Relaxed point defects in ZnSiO3 (Pbca)

Each is one defect in a periodic cell, named by the atoms that it adds and removes. Nearby atoms may have rearranged, and its site needn't be the most stable one. Unless it was free, the lattice is the bulk crystal's, which may come from another functional.

Zn in place of one O atom (O95Si32Zn33, charge +3, atomic moments summing to 0.6 μB), loosely relaxed in r2SCAN:
160
Lattice="-10.5894 0 0 -5.2947 0 9.1985 0 18.2027 0" pbc="T T T"
Zn -7.264 2 0.032
O -3.513 5.458 0.126
Zn -10.174 6.846 0.083
O -1.257 7.837 0.105
Zn -5.789 11.4 0.148
O -9.98 14.777 0.055
O -4.652 14.756 0.066
O -1.541 16.978 0.144
Zn -2.108 2.188 0.154
O -6.317 7.944 0.212
Zn -0.501 11.38 0.171
O -6.842 16.911 0.165
Zn -10.05 2.136 1.288
Si -8.34 4.784 1.346
Zn -3.126 11.474 1.285
O -1.582 10.218 1.437
Zn -8.415 11.496 1.355
O -6.414 1.032 1.495
O -1.167 1.098 1.528
O -8.371 3.198 1.524
Si -1.621 8.604 1.487
O -6.782 10.269 1.542
Si -10.15 14.138 1.527
Si -4.841 14.124 1.539
Zn -4.706 2.024 1.581
O -3.15 3.303 1.619
Si -3.238 4.924 1.645
Si -6.832 8.662 1.556
O -10.139 12.5 1.562
O -4.824 12.485 1.569
Si -6.438 17.586 1.563
Si -1.143 17.648 1.552
O -9.793 5.512 1.747
O -8.377 8.168 1.831
O -3.134 8.114 1.971
O -10.207 17.237 1.972
O -4.908 17.182 1.983
O -7.109 5.438 2.178
O -1.842 5.536 2.186
O -6.221 14.637 2.22
O -11.515 14.657 2.23
O -8.862 14.645 2.392
O -3.577 14.649 2.426
O -10.999 8.143 2.532
O -4.479 5.45 2.602
O -7.573 17.23 2.686
O -2.255 17.192 2.67
O -5.824 8.112 2.803
Si -11.027 5.036 2.855
O -5.787 3.219 3.05
O -10.97 3.421 2.957
Si -9.499 8.647 2.966
O -2.181 12.49 3.045
O -3.776 1.038 3.147
Si -5.893 4.818 3.083
Si -4.215 8.598 3.128
O -9.466 10.259 3.08
O -7.487 12.484 3.074
Si -7.499 14.123 3.097
Si -2.199 14.128 3.105
Si -3.778 17.594 3.101
Si -9.101 17.659 3.111
O -9.125 1.1 3.162
Zn -7.429 2.09 3.222
O -4.21 10.207 3.15
Zn -2.069 2.227 3.278
Zn -11.052 11.504 3.295
Zn -5.775 11.467 3.283
O -11.04 5.799 4.279
Zn -7.141 7.352 4.348
O -8.984 7.885 4.307
Zn -3.151 11.384 4.428
Zn -10.01 2.378 4.481
O -8.486 3.594 4.51
O -3.786 7.853 4.492
Zn -8.447 11.362 4.477
O -9.488 16.941 4.494
O -4.194 16.928 4.499
Zn -4.735 2.066 4.589
O -3.261 3.343 4.558
O -6.406 5.346 4.596
Zn -12.709 6.812 4.586
O -12.611 14.753 4.582
O -7.323 14.759 4.569
O -6.851 10.305 4.748
O -12.14 10.368 4.712
O -9.967 12.545 4.665
O -4.691 12.52 4.659
O -6.427 1.205 4.776
O -11.615 1.348 4.786
Zn -11.097 15.94 4.762
Zn -5.797 15.921 4.786
Si -7.675 4.55 5.501
Zn -10.019 6.826 5.715
O -13.782 5.727 5.901
Zn -8.419 15.857 5.92
Si -13.776 4.103 5.963
O -11.706 7.985 5.977
Zn -13.699 15.889 5.951
O -12.08 17.126 6.049
Si -12.089 0.544 6.113
O -6.393 7.978 6.053
Si -11.717 9.644 6.071
Si -10.121 13.189 6.139
Si -4.826 13.177 6.13
O -6.818 17.059 6.126
Si -6.836 0.48 6.168
O -8.4 5.822 6.18
Zn -4.656 6.992 6.172
Si -6.432 9.65 6.153
O -10.122 14.823 6.188
O -4.814 14.805 6.171
O -13.643 0.981 6.48
O -10.203 10.054 6.521
O -8.348 0.97 6.596
O -4.906 10.012 6.602
O -6.965 3.716 6.696
O -4.44 3.579 6.847
O -12.465 3.707 6.847
O -11.467 12.637 6.865
O -6.176 12.637 6.856
O -14.114 12.63 6.959
O -8.819 12.648 6.963
O -5.677 0.95 7.247
O -12.85 9.937 7.246
O -11.028 1.003 7.31
O -7.56 10.031 7.264
Si -14.737 0.478 7.62
O -12.757 14.816 7.646
O -7.466 14.824 7.649
Si -9.493 0.517 7.694
Si -5.717 4.104 7.681
O -11.18 5.872 7.696
Zn -7.411 6.919 7.69
Zn -12.524 7.366 7.743
O -9.107 7.996 7.71
Si -14.388 9.634 7.739
Si -9.1 9.637 7.67
Si -12.772 13.185 7.686
Si -7.471 13.192 7.687
O -14.712 17.056 7.669
O -5.67 5.751 7.77
O -9.477 17.107 7.794
O -14.4 7.953 7.888
Zn -11.051 15.854 7.912
Zn -5.769 15.886 7.879
Si -12.029 4.574 8.142
Zn -9.366 3.811 8.16
O -14.285 1.195 8.999
O -13.375 5.178 8.96
O -9.512 10.355 9.047
O -9.107 1.332 9.058
O -5.9 3.367 9.097
O -11.246 3.532 9.109
Zn -10.016 6.932 9.074
O -14.766 10.361 9.108
Zn -13.745 15.93 9.056
Zn -8.427 15.938 9.065
O -12.63 12.532 9.159
O -7.321 12.552 9.161

Zn in place of one O atom (O95Si32Zn33, charge +1, atomic moments summing to 0.6 μB), loosely relaxed in r2SCAN:
160
Lattice="-10.5894 0 0 -5.2947 0 9.1985 0 18.2027 0" pbc="T T T"
O -3.867 0.977 0.019
Zn -7.492 2.233 0.058
O -3.31 5.666 0.139
Zn -5.817 11.328 0.128
O -4.653 14.744 0.064
O -9.963 14.794 0.069
O -6.826 16.954 0.124
O -1.552 16.983 0.114
Zn -2.246 2.3 0.162
O -6.398 7.844 0.183
O -1.174 7.839 0.173
Zn -0.503 11.346 0.165
Zn -4.855 2.237 1.282
Zn -10.173 2.285 1.27
Zn -3.137 11.445 1.271
Si -8.48 4.978 1.398
Zn -8.427 11.437 1.357
O -6.538 1.112 1.482
O -1.226 1.161 1.461
O -8.493 3.356 1.459
Si -6.854 8.588 1.534
Si -1.599 8.594 1.542
O -6.795 10.209 1.505
O -1.568 10.218 1.469
O -10.141 12.489 1.545
Si -10.16 14.123 1.526
Si -4.862 14.094 1.528
Si -6.504 17.678 1.53
Si -1.214 17.724 1.51
O -3.188 3.37 1.646
Si -3.178 4.999 1.606
O -4.841 12.455 1.552
O -8.396 8.153 1.906
O -3.123 8.139 1.98
O -5.02 17.229 2.039
O -10.306 17.283 1.996
O -7.082 5.491 2.06
O -9.766 5.544 2.241
O -11.548 14.625 2.2
O -6.252 14.61 2.182
O -1.844 5.55 2.344
O -8.9 14.627 2.432
O -3.603 14.613 2.426
O -4.484 5.519 2.484
O -11.04 8.165 2.649
O -2.351 17.248 2.593
O -7.671 17.252 2.6
O -5.825 8.097 2.781
O -5.823 3.281 2.975
Si -5.886 4.886 2.952
Si -9.518 8.633 3.028
O -3.835 1.117 3.146
Zn -7.474 2.143 3.142
O -11.075 3.399 3.085
Si -11.068 5.028 3.077
Si -4.234 8.559 3.126
O -9.467 10.258 3.077
O -7.493 12.479 3.08
O -2.202 12.462 3.058
Si -7.511 14.117 3.095
Si -2.219 14.1 3.099
Si -9.165 17.712 3.089
Si -3.846 17.69 3.085
O -9.163 1.146 3.171
O -4.232 10.175 3.196
Zn -2.18 2.281 3.327
Zn -11.094 11.433 3.293
Zn -5.783 11.446 3.295
O -9.054 7.919 4.403
Zn -4.838 2.198 4.472
Zn -10.051 2.389 4.499
O -8.436 3.58 4.531
O -6.353 5.402 4.484
O -11.134 5.718 4.532
Zn -7.241 7.339 4.469
O -3.808 7.781 4.475
Zn -3.161 11.323 4.462
Zn -8.47 11.352 4.481
O -9.506 16.969 4.478
O -4.194 16.978 4.492
O -4.666 12.535 4.647
O -12.618 14.753 4.562
O -7.31 14.785 4.551
O -6.485 1.245 4.746
O -3.354 3.414 4.676
Zn -12.709 6.851 4.709
O -10.006 12.513 4.655
Zn -11.088 15.925 4.735
O -11.648 1.287 4.765
O -12.139 10.319 4.752
O -6.851 10.37 4.77
Zn -5.79 15.958 4.756
Si -7.556 4.606 5.395
Zn -10.048 6.785 5.886
Zn -13.708 15.915 5.922
Zn -8.435 15.894 5.911
O -6.34 8.042 6.014
O -12.077 17.081 6.049
Si -12.057 0.506 6.121
Si -6.808 0.509 6.147
Si -13.639 4.095 6.108
O -13.686 5.735 6.111
O -8.279 5.859 6.093
O -11.738 7.963 6.096
Si -11.716 9.599 6.136
Si -10.12 13.173 6.123
Si -4.806 13.194 6.114
O -10.117 14.8 6.139
O -4.807 14.825 6.148
O -6.817 17.09 6.092
Zn -4.662 6.994 6.171
Si -6.401 9.678 6.155
O -10.185 10.035 6.538
O -13.561 0.968 6.59
O -6.785 3.727 6.559
O -4.88 10.103 6.586
O -8.312 0.99 6.689
O -12.215 3.582 6.682
O -6.153 12.653 6.843
O -11.444 12.645 6.899
O -8.794 12.652 6.924
O -14.1 12.66 6.953
O -4.227 3.612 7.128
O -5.623 0.978 7.176
O -10.927 0.911 7.251
O -7.539 10.035 7.277
O -12.819 10.063 7.275
Zn -8.762 3.18 7.41
Si -10.949 4.049 7.63
O -11.003 5.708 7.626
O -5.718 5.801 7.64
Si -14.722 0.49 7.651
Si -5.628 4.163 7.709
O -9.08 7.966 7.721
Si -9.074 9.599 7.673
Si -14.344 9.66 7.703
Si -12.761 13.182 7.704
Si -7.454 13.184 7.671
O -12.749 14.813 7.668
O -7.443 14.813 7.654
O -9.41 16.97 7.656
O -14.722 17.061 7.68
Si -9.464 0.381 7.753
O -14.369 8.016 7.753
Zn -7.492 6.743 7.921
Zn -12.713 6.763 7.869
Zn -11.054 15.84 7.893
Zn -5.766 15.897 7.886
Zn -10.1 6.849 9.044
O -9.496 10.335 9.047
O -14.379 1.187 9.066
O -11.272 3.404 9.111
O -5.92 3.526 9.147
O -14.765 10.35 9.094
O -7.322 12.528 9.14
Zn -8.412 15.901 9.079
Zn -13.729 15.954 9.056
O -13.901 5.686 9.157
Zn -15.39 6.93 9.157
O -12.634 12.523 9.174

Zn in place of one O atom (O95Si32Zn33, charge -1, atomic moments summing to 0.6 μB), loosely relaxed in r2SCAN:
160
Lattice="-10.5894 0 0 -5.2947 0 9.1985 0 18.2027 0" pbc="T T T"
O -3.757 0.848 0.018
O -3.288 5.599 0.038
O -8.601 5.881 0.028
Zn -2.226 2.251 0.083
O -7.044 4.029 0.08
O -6.374 7.95 0.149
O -1.169 7.902 0.104
Zn -5.797 11.328 0.115
Zn -0.509 11.331 0.121
O -9.904 14.772 0.061
O -4.608 14.767 0.06
O -6.769 16.949 0.084
O -1.49 16.962 0.106
Zn -7.636 2.21 0.283
Si -8.327 4.918 1.317
Zn -8.432 11.388 1.314
Zn -3.14 11.387 1.319
O -6.421 1.129 1.365
Zn -4.718 2.15 1.369
Zn -10.256 2.338 1.361
O -1.24 1.142 1.455
Si -3.135 4.992 1.542
Si -1.52 8.599 1.512
O -1.498 10.233 1.492
O -6.778 10.259 1.52
O -10.122 12.468 1.517
O -4.827 12.467 1.515
Si -10.147 14.101 1.511
Si -4.852 14.099 1.51
Si -6.477 17.703 1.484
Si -1.209 17.719 1.51
Si -6.789 8.621 1.55
O -8.592 3.309 1.721
O -3.114 3.363 1.696
O -3.036 8.15 1.942
O -8.298 8.177 1.974
O -11.566 14.606 2.12
O -6.276 14.601 2.108
O -5.043 17.213 2.085
O -10.336 17.253 2.062
O -9.74 5.476 2.157
O -1.798 5.567 2.246
O -7.141 5.537 2.276
O -4.474 5.534 2.293
O -8.918 14.61 2.46
O -3.626 14.608 2.464
O -7.686 17.281 2.498
O -10.958 8.14 2.592
O -2.384 17.246 2.553
O -5.664 8.166 2.655
Si -11.027 5.034 3.011
O -3.887 1.139 3.131
O -11.137 3.398 3.095
O -5.853 3.39 3.061
Si -5.816 5.029 3.065
Si -9.45 8.582 3.066
Si -4.143 8.602 3.07
O -9.453 10.219 3.102
O -4.128 10.238 3.087
O -7.479 12.474 3.068
O -2.178 12.476 3.07
Si -7.499 14.104 3.07
Si -2.205 14.108 3.077
Si -9.145 17.727 3.082
Si -3.851 17.712 3.09
O -9.169 1.136 3.194
Zn -11.083 11.383 3.264
Zn -5.788 11.383 3.26
Zn -2.248 2.332 3.362
Zn -7.594 2.389 3.359
Zn -8.453 11.325 4.45
Zn -10.189 2.311 4.52
Zn -4.954 2.307 4.508
O -11.142 5.739 4.463
O -5.881 5.755 4.498
O -9.072 7.862 4.458
O -3.727 7.9 4.455
Zn -3.152 11.335 4.461
O -12.56 14.794 4.521
O -7.254 14.786 4.514
O -9.422 16.954 4.477
O -4.137 16.998 4.512
O -9.986 12.501 4.627
O -4.691 12.516 4.622
O -6.47 1.137 4.666
O -11.746 1.201 4.737
O -3.376 3.363 4.736
Zn -7.461 6.847 4.697
Zn -12.713 6.854 4.7
O -12.124 10.341 4.734
O -6.842 10.332 4.721
Zn -11.021 15.939 4.724
Zn -5.716 15.929 4.723
O -8.625 3.363 4.807
Zn -10.109 6.669 5.931
Zn -4.81 6.8 5.918
Zn -13.663 15.917 5.925
Zn -8.368 15.893 5.908
O -13.705 5.731 6.046
Si -6.706 0.449 6.107
Si -13.616 4.104 6.127
O -8.321 5.699 6.139
O -11.73 7.972 6.059
O -6.449 7.982 6.064
Si -11.724 9.593 6.111
Si -6.443 9.606 6.108
Si -10.075 13.161 6.092
Si -4.779 13.172 6.091
O -10.067 14.787 6.111
O -4.756 14.801 6.125
O -6.695 17.019 6.102
O -12.004 17.052 6.101
Si -11.99 0.484 6.162
Si -8.127 4.026 6.218
O -6.506 3.643 6.363
O -4.93 10.094 6.522
O -12.145 3.65 6.634
O -10.21 10.045 6.554
O -8.151 0.895 6.71
O -13.42 0.96 6.771
O -14.032 12.639 6.866
O -11.384 12.637 6.896
O -8.737 12.648 6.874
O -6.089 12.649 6.89
O -5.491 0.946 7.084
O -10.76 0.928 7.151
O -12.861 10.052 7.216
O -7.569 10.056 7.22
O -14.675 3.631 7.264
Si -14.394 9.627 7.627
O -12.708 14.792 7.642
O -9.346 16.935 7.609
Si -9.333 0.359 7.708
Si -14.658 0.454 7.708
Si -5.587 4.099 7.651
O -5.731 5.734 7.678
O -11.144 5.854 7.669
O -14.446 8.007 7.655
O -9.076 7.964 7.728
Si -9.08 9.591 7.661
Si -12.722 13.161 7.669
Si -7.424 13.166 7.673
O -7.399 14.794 7.653
O -14.652 17.021 7.679
Zn -7.455 6.759 7.818
Zn -11.012 15.854 7.85
Zn -12.799 6.92 7.886
Zn -5.718 15.892 7.865
Si -11.36 4.228 7.974
Zn -9.256 3.505 8.143
O -14.776 10.349 9.024
O -9.475 10.335 9.041
O -5.931 3.41 9.07
Zn -15.45 6.902 9.127
Zn -10.089 6.875 9.071
O -12.633 12.502 9.137
O -7.338 12.503 9.14
Zn -13.663 15.918 9.058
Zn -8.364 15.91 9.059
O -14.451 1.081 9.175

Zn in place of one Si atom (O96Si31Zn33, charge -2), loosely relaxed in r2SCAN:
160
Lattice="-10.5894 0 0 -5.2947 0 9.1985 0 18.2027 0" pbc="T T T"
O -8.535 5.672 0.045
O -9.979 14.771 0.038
O -3.68 1.285 0.123
O -3.226 5.686 0.111
O -6.373 7.873 0.134
O -1.079 7.881 0.136
Zn -5.758 11.373 0.123
Zn -0.466 11.368 0.117
O -4.686 14.723 0.052
O -1.561 16.958 0.148
Zn -2.114 2.251 0.194
O -6.871 16.93 0.207
Zn -4.779 2.344 1.307
Zn -8.388 11.415 1.317
Zn -3.097 11.402 1.325
Zn -10.031 2.271 1.364
O -6.485 1.124 1.496
O -1.079 1.11 1.544
O -8.344 3.336 1.482
Si -8.357 4.955 1.49
Si -6.754 8.602 1.522
Si -1.456 8.602 1.528
O -6.758 10.233 1.469
O -1.447 10.236 1.493
O -10.085 12.476 1.52
Si -10.096 14.114 1.505
Si -4.804 14.099 1.522
Si -1.128 17.689 1.519
Si -3.05 5.027 1.587
O -4.799 12.456 1.56
Si -6.431 17.7 1.557
O -3.046 3.421 1.664
O -10.172 17.213 1.873
O -4.9 17.268 1.948
O -8.257 8.141 1.976
O -2.968 8.164 1.976
O -7.002 5.517 2.204
O -1.689 5.571 2.296
O -11.434 14.609 2.275
O -8.784 14.612 2.328
O -6.135 14.611 2.295
O -3.495 14.604 2.344
O -9.639 5.5 2.363
O -4.357 5.588 2.409
O -10.908 8.149 2.622
O -5.615 8.166 2.622
O -2.236 17.213 2.65
O -7.545 17.227 2.683
O -5.695 3.38 3.039
Si -9.088 17.675 3.03
O -9.096 1.103 3.076
O -10.98 3.347 3.104
Si -10.981 4.96 3.119
Si -5.72 5.002 3.079
Si -9.397 8.594 3.066
Si -4.105 8.606 3.077
O -9.388 10.225 3.088
O -4.099 10.238 3.123
O -7.44 12.47 3.071
O -2.141 12.463 3.066
Si -7.456 14.112 3.113
Si -2.157 14.103 3.098
Si -3.76 17.686 3.064
O -3.694 1.097 3.199
Zn -7.425 2.3 3.164
Zn -2.048 2.28 3.339
Zn -11.043 11.376 3.262
Zn -5.734 11.42 3.281
O -4.214 16.9 4.402
O -9.554 16.962 4.39
Zn -4.723 2.211 4.477
O -5.916 5.673 4.543
O -9.028 7.888 4.468
O -3.724 7.874 4.463
Zn -8.402 11.337 4.462
Zn -3.108 11.367 4.485
O -6.355 1.243 4.641
O -8.494 3.482 4.593
O -3.237 3.473 4.646
O -11.151 5.673 4.57
O -12.649 14.75 4.567
O -7.358 14.764 4.577
Zn -9.835 1.972 4.748
Zn -12.719 6.806 4.701
Zn -7.458 6.816 4.732
O -12.114 10.312 4.735
O -6.8 10.325 4.73
O -9.967 12.429 4.652
O -4.65 12.518 4.669
Zn -5.873 16.004 4.736
Zn -11.168 16.02 4.769
O -11.654 1.295 4.895
Zn -10.107 6.79 5.932
Zn -4.827 6.796 5.905
Zn -13.78 15.924 5.884
Si -6.941 0.584 6.008
O -10.141 14.779 5.991
Zn -8.552 16.048 5.972
O -6.866 17.138 6.02
Si -13.736 4.118 6.113
Si -8.42 4.091 6.077
O -13.732 5.757 6.13
O -11.75 7.958 6.077
O -6.445 7.964 6.069
Si -11.741 9.585 6.127
Si -6.44 9.591 6.122
Si -10.125 13.179 6.076
Si -4.831 13.208 6.122
O -4.847 14.833 6.134
O -12.221 17.133 6.053
Si -12.304 0.571 6.195
O -8.467 1.088 6.176
O -8.42 5.735 6.152
O -13.919 0.957 6.336
O -10.236 10.031 6.592
O -4.936 10.042 6.587
O -11.483 12.671 6.825
O -6.184 12.659 6.834
O -12.42 3.631 6.908
O -9.773 3.581 6.853
O -7.112 3.599 6.897
O -4.47 3.603 6.913
O -14.129 12.695 6.985
O -8.838 12.675 6.958
O -5.868 0.992 7.221
O -12.879 10.046 7.22
O -7.588 10.037 7.21
Si -14.923 0.551 7.587
O -11.574 1.033 7.558
O -9.506 16.888 7.552
Zn -9.637 0.619 7.705
Si -11.068 4.103 7.688
Si -5.793 4.093 7.711
O -11.046 5.746 7.661
O -5.783 5.734 7.681
O -14.387 7.968 7.74
O -9.093 7.958 7.745
Si -14.384 9.593 7.681
Si -9.091 9.585 7.682
Si -12.759 13.22 7.687
Si -7.481 13.198 7.683
O -12.765 14.848 7.674
O -7.451 14.811 7.695
O -14.834 17.114 7.696
Zn -12.753 6.791 7.878
Zn -7.474 6.771 7.905
Zn -11.116 15.939 7.917
Zn -5.835 15.929 7.879
O -14.408 1.276 8.934
Zn -13.804 16.032 9.046
Zn -8.52 16.047 8.984
Zn -12.59 2.013 9.064
Zn -15.378 6.814 9.085
Zn -10.086 6.801 9.106
O -14.756 10.333 9.066
O -9.461 10.327 9.068
O -12.592 12.531 9.143
O -7.32 12.49 9.134
O -5.891 3.449 9.181
O -11.177 3.48 9.16

Zn in place of one Si atom (O96Si31Zn33, charge -1, atomic moments summing to 0.9 μB), relaxed in r2SCAN:
160
Lattice="-10.5894 0 0 -5.2947 0 9.1985 0 18.2027 0" pbc="T T T"
O -3.723 1.373 0.05
O -8.542 5.667 0.042
O -9.983 14.781 0.038
O -3.234 5.69 0.092
O -6.38 7.875 0.131
O -1.081 7.88 0.134
Zn -5.766 11.365 0.128
Zn -0.47 11.363 0.125
O -4.699 14.736 0.052
O -1.579 16.971 0.146
Zn -2.074 2.274 0.202
O -6.853 16.934 0.193
Zn -8.397 11.406 1.314
Zn -3.106 11.394 1.32
Zn -10.025 2.277 1.373
Zn -4.81 2.388 1.392
O -6.453 1.127 1.49
O -1.099 1.109 1.507
O -8.328 3.33 1.475
Si -8.355 4.954 1.487
Si -6.76 8.601 1.523
Si -1.46 8.6 1.528
O -6.762 10.233 1.477
O -1.454 10.234 1.495
O -10.086 12.48 1.522
Si -10.094 14.116 1.504
Si -4.806 14.1 1.526
Si -6.421 17.698 1.548
Si -1.125 17.683 1.521
O -3.07 3.41 1.61
Si -3.058 5.031 1.562
O -4.801 12.463 1.556
O -10.173 17.224 1.879
O -4.878 17.282 1.928
O -8.264 8.139 1.977
O -2.972 8.154 1.973
O -6.995 5.507 2.194
O -1.687 5.536 2.268
O -11.428 14.621 2.275
O -8.777 14.625 2.317
O -6.125 14.626 2.311
O -3.484 14.617 2.323
O -9.634 5.479 2.371
O -4.352 5.569 2.41
O -10.913 8.144 2.623
O -5.619 8.156 2.619
O -7.538 17.241 2.672
O -2.23 17.23 2.659
Si -9.081 17.677 3.032
O -9.098 1.106 3.084
O -10.985 3.331 3.1
O -5.697 3.378 3.057
Si -10.985 4.951 3.112
Si -5.721 5.009 3.085
Si -9.404 8.595 3.068
Si -4.109 8.602 3.071
O -9.397 10.227 3.095
O -4.105 10.235 3.116
O -7.441 12.478 3.072
O -2.142 12.469 3.064
Si -7.457 14.115 3.11
Si -2.153 14.105 3.092
Si -3.757 17.691 3.07
O -3.704 1.112 3.17
Zn -7.436 2.309 3.187
Zn -11.048 11.379 3.272
Zn -5.744 11.412 3.285
Zn -2.052 2.284 3.365
O -4.212 16.917 4.409
O -9.539 16.959 4.395
Zn -4.718 2.208 4.506
O -5.919 5.672 4.548
O -9.035 7.883 4.469
O -3.727 7.871 4.459
Zn -8.409 11.345 4.46
Zn -3.113 11.361 4.475
O -8.493 3.463 4.605
O -11.166 5.661 4.562
O -9.963 12.469 4.649
O -12.643 14.763 4.559
O -7.367 14.776 4.575
O -6.356 1.245 4.662
Zn -9.858 1.994 4.739
O -3.221 3.457 4.65
Zn -12.718 6.816 4.705
Zn -7.455 6.827 4.738
O -12.115 10.314 4.732
O -6.808 10.326 4.728
O -4.649 12.522 4.661
Zn -5.858 15.991 4.733
Zn -11.155 16.013 4.751
O -11.657 1.278 4.898
Zn -10.111 6.795 5.922
Zn -4.818 6.811 5.907
Zn -13.767 15.909 5.89
Zn -8.52 16 5.946
Si -6.93 0.568 6.023
O -10.145 14.803 6.045
O -6.863 17.127 6.026
Si -13.734 4.115 6.117
Si -8.424 4.091 6.083
O -13.728 5.749 6.13
O -8.43 5.729 6.146
O -11.75 7.959 6.081
O -6.448 7.969 6.074
Si -11.743 9.59 6.126
Si -6.443 9.599 6.122
Si -10.132 13.186 6.088
Si -4.834 13.203 6.116
O -4.846 14.833 6.126
O -12.2 17.119 6.067
Si -12.299 0.552 6.199
O -8.463 1.065 6.212
O -13.906 0.948 6.349
O -10.237 10.042 6.584
O -4.936 10.049 6.581
O -9.783 3.563 6.844
O -11.495 12.679 6.818
O -6.195 12.666 6.819
O -12.435 3.612 6.94
O -7.129 3.59 6.924
O -4.485 3.593 6.888
O -14.14 12.693 6.99
O -8.849 12.682 6.97
O -5.865 0.982 7.239
O -12.88 10.05 7.22
O -7.588 10.049 7.211
Si -14.915 0.543 7.6
O -11.547 1.014 7.561
O -9.477 16.897 7.582
Zn -9.653 0.58 7.679
Si -11.068 4.098 7.69
Si -5.792 4.102 7.703
O -11.051 5.734 7.668
O -5.784 5.738 7.672
O -14.389 7.969 7.727
O -9.093 7.967 7.729
Si -14.386 9.597 7.676
Si -9.092 9.597 7.674
Si -12.77 13.214 7.69
Si -7.483 13.19 7.683
O -12.776 14.845 7.674
O -7.458 14.813 7.685
O -14.833 17.109 7.702
Zn -12.752 6.798 7.878
Zn -7.467 6.797 7.894
Zn -11.11 15.908 7.904
Zn -5.821 15.908 7.877
O -14.4 1.271 8.945
Zn -13.793 16.026 9.048
Zn -8.491 15.978 9.02
Zn -12.6 2.03 9.082
Zn -15.374 6.826 9.078
Zn -10.08 6.829 9.086
O -14.759 10.331 9.065
O -9.465 10.329 9.065
O -12.595 12.533 9.147
O -7.316 12.5 9.137
O -11.139 3.445 9.16
O -5.866 3.459 9.179

Si in place of one O atom (O95Si33Zn32, charge +2), loosely relaxed in r2SCAN:
160
Lattice="-10.5894 0 0 -5.2947 0 9.1985 0 18.2027 0" pbc="T T T"
Zn -5.421 11.205 0.025
O -9.948 14.773 0.024
Zn -7.424 2.237 0.102
Zn -2.156 2.337 0.106
O -8.527 5.736 0.09
O -6.825 16.986 0.11
O -1.519 17.014 0.107
O -1.382 7.737 0.18
Zn -0.41 11.333 0.184
Zn -5.9 5.668 0.368
O -3.821 6.139 0.374
O -5.966 7.744 0.401
Si -4.182 7.904 0.376
O -3.322 3.581 1.237
Zn -8.211 11.466 1.222
Zn -10.096 2.247 1.292
O -6.427 1.153 1.437
Zn -4.754 2.206 1.364
O -1.552 10.175 1.437
O -1.202 1.175 1.491
O -8.408 3.359 1.503
Si -8.431 4.975 1.514
O -6.539 10.215 1.459
Zn -2.955 11.551 1.5
O -4.692 12.449 1.488
O -10.015 12.481 1.53
Si -10.041 14.118 1.493
Si -4.736 14.094 1.454
Si -6.438 17.708 1.492
Si -1.148 17.73 1.5
Si -3.235 5.138 1.603
Si -1.513 8.56 1.591
Si -6.557 8.625 1.698
O -10.217 17.313 1.936
O -4.923 17.261 1.931
O -1.724 5.511 2.026
O -6.913 5.446 2.106
O -8.052 8.13 2.054
O -10.664 8.119 2.248
O -6.061 14.607 2.227
O -8.704 14.641 2.272
O -3.422 14.62 2.276
O -11.353 14.664 2.276
O -9.661 5.494 2.428
O -7.568 17.303 2.606
O -2.268 17.261 2.61
O -4.323 5.5 2.769
O -2.599 8.066 2.777
O -5.549 8.167 2.907
O -3.792 1.139 3.042
Si -11.102 4.994 3.018
Si -9.319 8.632 2.978
O -7.365 12.47 3.003
Si -7.38 14.112 3.043
Si -9.086 17.729 3.05
Si -3.788 17.688 3.032
O -9.108 1.169 3.109
O -5.788 3.337 3.127
O -11.102 3.369 3.053
O -9.332 10.248 3.061
O -2.04 12.528 3.093
Si -2.09 14.172 3.078
O -4.04 10.304 3.159
Zn -7.454 2.249 3.293
Zn -2.089 2.159 3.338
Si -5.777 4.943 3.253
Zn -10.925 11.458 3.31
Zn -5.676 11.454 3.315
Si -4.058 8.701 3.373
O -11.358 5.7 4.445
O -9.136 7.884 4.406
Zn -8.349 11.376 4.417
O -9.453 16.99 4.433
O -4.171 17.004 4.439
Zn -4.791 2.135 4.493
Zn -10.043 2.31 4.491
Zn -3.026 11.467 4.526
O -12.602 14.847 4.535
O -7.261 14.77 4.511
O -3.279 3.365 4.551
O -8.486 3.54 4.608
O -6.133 5.657 4.645
Zn -12.876 6.945 4.56
O -12.111 10.297 4.61
O -9.832 12.571 4.616
O -6.427 1.201 4.741
Zn -7.531 6.957 4.721
O -4.59 12.548 4.693
Zn -11.058 15.999 4.735
Zn -5.745 15.954 4.741
O -11.631 1.238 4.782
O -6.788 10.344 4.775
O -3.916 8.094 4.863
Zn -10.253 6.78 5.761
Zn -13.69 15.92 5.932
Zn -8.381 15.882 5.862
Si -13.847 4.071 5.991
O -13.822 5.707 5.996
Zn -4.949 6.821 5.978
O -11.83 7.942 6.033
Si -11.797 9.586 6.019
Si -6.817 0.482 6.138
Si -8.493 4.171 6.088
Si -10.092 13.221 6.074
O -10.065 14.851 6.107
O -12.053 17.085 6.113
O -6.787 17.057 6.089
Si -12.08 0.509 6.156
O -8.553 5.817 6.216
O -6.62 8.024 6.18
Si -6.539 9.676 6.22
Si -4.802 13.207 6.161
O -4.778 14.839 6.155
O -10.262 10.013 6.366
O -13.623 0.95 6.514
O -8.331 0.968 6.551
O -11.529 12.69 6.606
O -9.914 3.585 6.685
O -4.638 3.605 6.728
O -12.58 3.509 6.845
O -5.066 10.065 6.782
O -6.209 12.685 6.782
O -7.282 3.661 7.038
O -8.877 12.688 7.038
O -12.94 10.029 7.109
O -14.142 12.67 7.075
O -5.672 0.951 7.225
O -10.986 0.999 7.293
O -7.722 10.156 7.254
Si -11.218 4.064 7.498
Zn -12.914 6.782 7.541
Si -14.74 0.495 7.641
O -11.252 5.705 7.554
Si -9.451 0.522 7.679
Si -5.847 4.132 7.679
O -5.817 5.773 7.682
Zn -7.505 6.973 7.693
Si -14.399 9.613 7.723
Si -9.292 9.897 7.681
Si -12.694 13.153 7.66
Si -7.466 13.188 7.698
O -12.697 14.789 7.682
O -7.435 14.818 7.674
O -14.705 17.07 7.693
O -9.44 17.103 7.724
O -14.424 7.975 7.844
O -9.247 8.163 7.913
Zn -11.04 15.898 7.875
Zn -5.75 15.896 7.878
O -14.337 1.25 9.014
O -9.041 1.28 9.046
Zn -13.699 15.932 9.039
Zn -8.408 15.978 9.029
O -5.847 3.45 9.137
O -11.254 3.595 9.066
O -14.659 10.33 9.145
O -12.355 12.413 9.056
O -7.263 12.482 9.145
Zn -15.476 6.882 9.166
O -9.919 14.767 9.197
